Relaxed structures: P-31c Ti6O(0001) on Pa-3 PdAs2(111)

3 cells of Ti6O(0001) on 1 of PdAs2(111), with [01-10] along [10-1]; the film is strained by −3.7% and −3.7% in the plane and +1.9% along its normal. The learned potential PET-MAD placed the film on the substrate, for up to three pairs of terminations. DFT then relaxed up to 6 Å on each side of the interface, with the rest of the substrate held and the rest of the film rigid, and the same atoms of each slab alone.

The interface (32 As, 9 O, 16 Pd and 54 Ti atoms), relaxed in r2SCAN+rVV10:
111
Lattice="8.4995 0 0 -4.2497 7.3608 0 0 0 40.96" pbc="T T F"
As 5.964 0.062 6.701
As 1.323 2.158 6.712
As 5.46 5.129 6.708
As -0.991 1.809 7.62
As 3.175 5.602 7.626
As -2.186 7.305 7.624
As 4.249 2.454 8.063
Pd 4.352 0.031 8.779
Pd 2.1 3.576 8.78
Pd 6.297 3.754 8.779
Pd -4.25 7.36 9.073
As -0.001 4.907 9.325
As 6.338 0.121 10.245
As 1.186 1.809 10.246
As 5.224 5.425 10.247
As 3.174 0.647 10.97
As 6.354 2.423 10.969
As 3.222 4.289 10.97
As 0 4.907 11.808
Pd 0 2.454 12.333
Pd 4.25 2.454 12.333
Pd -2.125 6.134 12.333
Pd 2.125 6.134 12.333
As 0 0 12.857
As 5.238 0.571 13.664
As 2.125 2.539 13.664
As 5.386 4.251 13.664
As -1.15 3.108 14.467
As 2.136 4.808 14.461
As -0.982 6.805 14.462
As 4.248 7.359 15.276
Pd 2.127 1.232 15.794
Pd 6.371 1.23 15.801
Pd 0.003 4.913 15.758
Pd 4.25 4.91 15.797
As 4.244 2.463 16.393
As 0.973 3.026 17.093
As -2.123 5.011 17.095
As 1.156 6.701 17.105
As -2.124 7.3 17.939
As -0.981 1.866 17.958
As 3.146 5.578 17.955
As 4.237 2.498 18.946
Pd 4.223 0.042 19.222
Pd -2.105 3.668 19.211
Pd 2.117 3.726 19.208
Pd -4.228 7.347 19.274
As -0.008 4.926 19.65
Ti -0.058 1.937 20.977
Ti 4.21 4.197 21.139
Ti 2.818 1.721 21.172
Ti 5.601 1.754 21.208
Ti 2.684 6.582 21.213
Ti -2.771 6.599 21.272
Ti 1.425 4.135 21.629
Ti -1.494 4.185 21.631
Ti -0.022 6.631 21.622
Ti 7.067 0.927 23.481
Ti 1.346 0.952 23.494
Ti 4.209 5.819 23.521
Ti 4.213 0.945 23.667
Ti 2.855 3.342 23.662
Ti -0.057 3.356 23.735
Ti 5.58 3.364 23.678
Ti 1.393 5.828 23.748
Ti -1.459 5.849 23.762
O -0.041 0.097 24.811
O 4.216 2.539 24.944
O -0.034 5.003 24.975
Ti -0.033 1.714 26.124
Ti -2.9 6.654 26.133
Ti 2.813 6.663 26.131
Ti 2.79 1.732 26.165
Ti 5.63 1.728 26.174
Ti -1.455 4.194 26.218
Ti 1.374 4.182 26.219
Ti 4.213 4.188 26.169
Ti -0.032 6.637 26.227
Ti 1.393 0.912 28.466
Ti 4.203 0.91 28.463
Ti 7.045 0.928 28.466
Ti -0.047 3.364 28.463
Ti 2.796 3.382 28.466
Ti 5.642 3.365 28.466
Ti -1.454 5.835 28.466
Ti 1.393 5.819 28.466
Ti 4.203 5.817 28.463
O 2.798 0.098 29.72
O -1.452 2.552 29.72
O 2.798 5.005 29.72
Ti -0.039 1.734 30.959
Ti 2.798 1.726 30.962
Ti 5.636 1.738 30.957
Ti -1.452 4.179 30.962
Ti 1.387 4.191 30.957
Ti 4.211 4.188 30.959
Ti -2.863 6.645 30.957
Ti -0.039 6.641 30.959
Ti 2.798 6.633 30.962
Ti 1.359 0.902 33.228
Ti 4.219 0.94 33.226
Ti 7.068 0.904 33.226
Ti -0.03 3.393 33.226
Ti 2.818 3.358 33.226
Ti 5.609 3.356 33.228
Ti -1.431 5.811 33.226
Ti 1.359 5.809 33.228
Ti 4.219 5.847 33.226
O -0.036 0.097 34.268
O 4.214 2.551 34.268
O -0.036 5.004 34.268

The strained slab of P-31c Ti6O(0001) alone (9 O and 54 Ti atoms), relaxed in r2SCAN+rVV10:
63
Lattice="8.4995 0 0 -4.2497 7.3608 0 0 0 25.92" pbc="T T F"
Ti -0.012 1.614 6.525
Ti 2.844 1.635 6.542
Ti 5.684 1.66 6.525
Ti -1.405 4.088 6.541
Ti 1.435 4.114 6.524
Ti 4.238 4.068 6.526
Ti -0.013 6.521 6.524
Ti 2.844 6.543 6.541
Ti -2.816 6.567 6.524
Ti 4.267 0.814 8.738
Ti 0.017 3.268 8.737
Ti 4.266 5.722 8.738
Ti 1.413 0.84 8.753
Ti 7.063 0.818 8.757
Ti 2.814 3.271 8.757
Ti 5.662 3.293 8.754
Ti -1.437 5.725 8.756
Ti 1.413 5.747 8.753
O 5.66 0.006 10.029
O 1.41 2.46 10.029
O 5.66 4.913 10.029
Ti 2.817 1.643 11.294
Ti 5.654 1.635 11.291
Ti -0.007 1.656 11.289
Ti -1.433 4.096 11.294
Ti 1.404 4.089 11.291
Ti 4.243 4.109 11.289
Ti -2.845 6.543 11.291
Ti 2.817 6.55 11.294
Ti -0.007 6.563 11.289
Ti 1.402 0.818 13.577
Ti 4.244 0.836 13.58
Ti 7.091 0.82 13.58
Ti -0.006 3.29 13.58
Ti 2.841 3.274 13.58
Ti 5.652 3.272 13.577
Ti -1.409 5.727 13.58
Ti 1.402 5.725 13.577
Ti 4.244 5.743 13.58
O -0.003 0.006 14.834
O 4.247 2.46 14.834
O -0.003 4.914 14.834
Ti -0.004 1.634 16.076
Ti 2.835 1.646 16.071
Ti 5.659 1.642 16.073
Ti -1.415 4.099 16.071
Ti 1.409 4.096 16.073
Ti 4.246 4.088 16.076
Ti -2.84 6.549 16.073
Ti -0.004 6.541 16.076
Ti 2.835 6.553 16.071
Ti 1.418 0.848 18.34
Ti 4.267 0.812 18.34
Ti 7.057 0.81 18.342
Ti 0.017 3.266 18.34
Ti 2.808 3.264 18.342
Ti 5.668 3.301 18.34
Ti -1.442 5.717 18.342
Ti 4.267 5.719 18.34
Ti 1.418 5.755 18.34
O 5.662 0.005 19.382
O 1.413 2.459 19.382
O -2.837 4.912 19.382

The interface (32 As, 9 O, 16 Pd and 54 Ti atoms), relaxed in r2SCAN+rVV10:
111
Lattice="8.4995 0 0 -4.2497 7.3608 0 0 0 40.96" pbc="T T F"
As 4.246 7.359 6.695
Pd 2.059 1.185 7.277
Pd 6.438 1.186 7.275
Pd -0.002 4.902 7.32
Pd 4.238 4.981 7.277
As 4.248 2.452 7.552
As 1.042 3.054 8.439
As -2.129 4.93 8.433
As 1.079 6.73 8.437
As -0.935 1.91 9.314
As 3.059 5.601 9.321
As -2.126 7.209 9.317
As 4.249 2.455 10.006
Pd 2.124 3.673 10.649
Pd 6.366 3.685 10.647
Pd 0 0.001 10.681
Pd 4.259 0.004 10.651
As -0.002 4.907 11.18
As 6.375 0.085 11.986
As 1.136 1.797 11.986
As 5.238 5.478 11.986
As 3.113 0.656 12.793
As 6.375 2.368 12.793
As 3.261 4.336 12.793
As 0 4.907 13.601
Pd 0 2.454 14.125
Pd 4.25 2.454 14.125
Pd -2.125 6.134 14.125
Pd 2.125 6.134 14.125
As 8.497 0.003 14.604
As 5.215 0.571 15.47
As 2.136 2.556 15.466
As 5.394 4.235 15.472
As -1.124 3.109 16.266
As 2.111 4.837 16.268
As -0.995 6.766 16.267
As 8.484 0.004 17.004
Pd 2.106 1.221 17.542
Pd 6.37 1.22 17.558
Pd -0.004 4.897 17.634
Pd 4.257 4.922 17.551
As 4.221 2.465 18.673
As 1.13 3.075 19.072
As -2.141 4.818 19.087
As 0.996 6.802 19.089
As -1.015 1.935 19.596
As 3.07 5.511 19.582
As -2.027 7.245 19.565
Ti 2.827 3.301 21.137
Ti 4.199 0.777 21.176
Ti 5.698 3.229 21.156
Ti 1.225 0.936 21.528
Ti -0.018 3.264 21.499
Ti -1.432 5.732 21.499
Ti 1.427 5.68 21.484
Ti 7.022 0.573 21.557
Ti 4.438 5.768 21.579
Ti 2.854 1.63 23.602
Ti 5.631 1.607 23.619
Ti 4.261 4.016 23.615
Ti 1.401 3.994 23.666
Ti -1.473 4.117 23.669
Ti 0.075 6.521 23.66
Ti -0.094 1.6 23.773
Ti 2.875 6.432 23.788
Ti -2.781 6.608 23.784
O 4.243 2.418 24.91
O -0.003 4.87 24.937
O 4.25 7.331 25.007
Ti 1.405 0.815 26.244
Ti 4.231 0.796 26.182
Ti 7.066 0.767 26.247
Ti 2.85 3.249 26.182
Ti 5.657 3.221 26.181
Ti -0.026 3.255 26.223
Ti -1.39 5.705 26.222
Ti 1.41 5.664 26.22
Ti 4.275 5.694 26.245
Ti 0.004 1.613 28.505
Ti 2.817 1.612 28.503
Ti 5.663 1.594 28.505
Ti 1.413 4.047 28.505
Ti -1.433 4.066 28.503
Ti 4.253 4.067 28.505
Ti -2.837 6.501 28.505
Ti 0.003 6.521 28.505
Ti 2.817 6.519 28.503
O 1.411 2.423 29.759
O 5.661 4.877 29.759
O 1.411 7.33 29.759
Ti 1.409 0.791 30.998
Ti 4.25 0.785 30.996
Ti 7.07 0.784 31.001
Ti 0 3.238 30.996
Ti 2.82 3.237 31.001
Ti 5.659 3.245 30.998
Ti -1.429 5.691 31.001
Ti 1.409 5.698 30.998
Ti 4.25 5.692 30.996
Ti -0.006 1.582 33.265
Ti 2.85 1.613 33.266
Ti 5.637 1.618 33.267
Ti 4.244 4.035 33.265
Ti -1.399 4.067 33.266
Ti 1.388 4.071 33.267
Ti -2.862 6.525 33.267
Ti -0.006 6.489 33.265
Ti 2.85 6.521 33.266
O 4.243 2.423 34.307
O -0.007 4.877 34.307
O 4.243 7.33 34.307

The interface (32 As, 9 O, 16 Pd and 54 Ti atoms), relaxed in r2SCAN+rVV10:
111
Lattice="8.4995 0 0 -4.2497 7.3608 0 0 0 40.96" pbc="T T F"
As 4.25 2.45 6.665
As 2.139 0.982 7.088
As 6.575 1.349 7.086
As 4.037 5.025 7.091
Pd 0.005 0.003 8.102
Pd 4.275 0.147 8.117
Pd 2.243 3.59 8.113
Pd 6.234 3.623 8.111
As -0.001 4.905 8.445
As 6.374 0.096 9.397
As 1.146 1.802 9.398
As 5.235 5.468 9.394
As 3.124 0.646 10.233
As 6.382 2.385 10.233
As 3.246 4.333 10.231
As 0.001 4.908 10.909
Pd -0.009 2.468 11.574
Pd 4.251 2.454 11.557
Pd -2.107 6.137 11.57
Pd 2.119 6.118 11.571
As 0 0 12.091
As 5.238 0.571 12.898
As 2.125 2.539 12.898
As 5.386 4.251 12.898
As -1.136 3.11 13.705
As 2.125 4.822 13.705
As -0.989 6.79 13.705
As 0 0 14.513
Pd 2.127 1.235 15.039
Pd 6.365 1.228 15.042
Pd 0.001 4.909 15.025
Pd 4.255 4.905 15.04
As 4.249 2.458 15.617
As 1.036 3.069 16.375
As -2.109 4.93 16.371
As 1.066 6.733 16.377
As -0.965 1.908 17.138
As 3.071 5.577 17.131
As -2.123 7.239 17.137
As 4.243 2.458 18.101
Pd 4.244 7.353 18.439
Pd 4.148 0.032 18.542
Pd 6.393 3.594 18.522
Pd 2.193 3.762 18.537
As -0.007 4.915 19.265
As 6.31 0.32 19.599
As 1.347 1.75 19.587
As 5.076 5.314 19.605
Ti -0.231 1.596 21.449
Ti 3.022 1.553 21.368
Ti 5.667 1.824 21.421
Ti 1.323 3.893 21.369
Ti 4.096 3.957 21.411
Ti -1.547 4.273 21.361
Ti 2.983 6.302 21.395
Ti 0.213 6.566 21.37
Ti -2.7 6.776 21.434
Ti 7.041 0.726 23.663
Ti 4.263 0.795 23.68
Ti 1.392 0.892 23.67
Ti -0.061 3.261 23.65
Ti 2.794 3.274 23.688
Ti 5.695 3.292 23.692
Ti 1.451 5.674 23.652
Ti 4.341 5.721 23.655
Ti -1.382 5.761 23.667
O 1.382 2.477 24.943
O -2.802 4.917 24.942
O 1.406 7.322 24.937
Ti -0.01 1.639 26.203
Ti 2.814 1.633 26.197
Ti 5.673 1.62 26.195
Ti -1.432 4.094 26.219
Ti 1.408 4.074 26.216
Ti 4.255 4.097 26.196
Ti -2.831 6.544 26.206
Ti 0.011 6.546 26.213
Ti 2.825 6.525 26.202
Ti 1.408 0.809 28.49
Ti 4.25 0.827 28.493
Ti 7.096 0.811 28.493
Ti 0 3.28 28.493
Ti 2.847 3.264 28.493
Ti 5.657 3.263 28.49
Ti -1.403 5.718 28.493
Ti 1.408 5.716 28.49
Ti 4.25 5.734 28.493
O 4.252 2.451 29.747
O 0.003 4.904 29.747
O -4.247 7.358 29.747
Ti 0.002 1.625 30.989
Ti 2.841 1.636 30.983
Ti 5.665 1.633 30.985
Ti -1.409 4.09 30.983
Ti 1.415 4.087 30.985
Ti 4.252 4.078 30.989
Ti -2.835 6.54 30.985
Ti 0.002 6.532 30.989
Ti 2.841 6.544 30.983
Ti 1.424 0.839 33.253
Ti 4.272 0.803 33.253
Ti 7.063 0.801 33.255
Ti 0.023 3.256 33.253
Ti 2.813 3.254 33.255
Ti 5.673 3.292 33.253
Ti -1.437 5.708 33.255
Ti 1.424 5.746 33.253
Ti 4.272 5.71 33.253
O 1.418 2.45 34.295
O -2.831 4.903 34.295
O 1.418 7.357 34.295
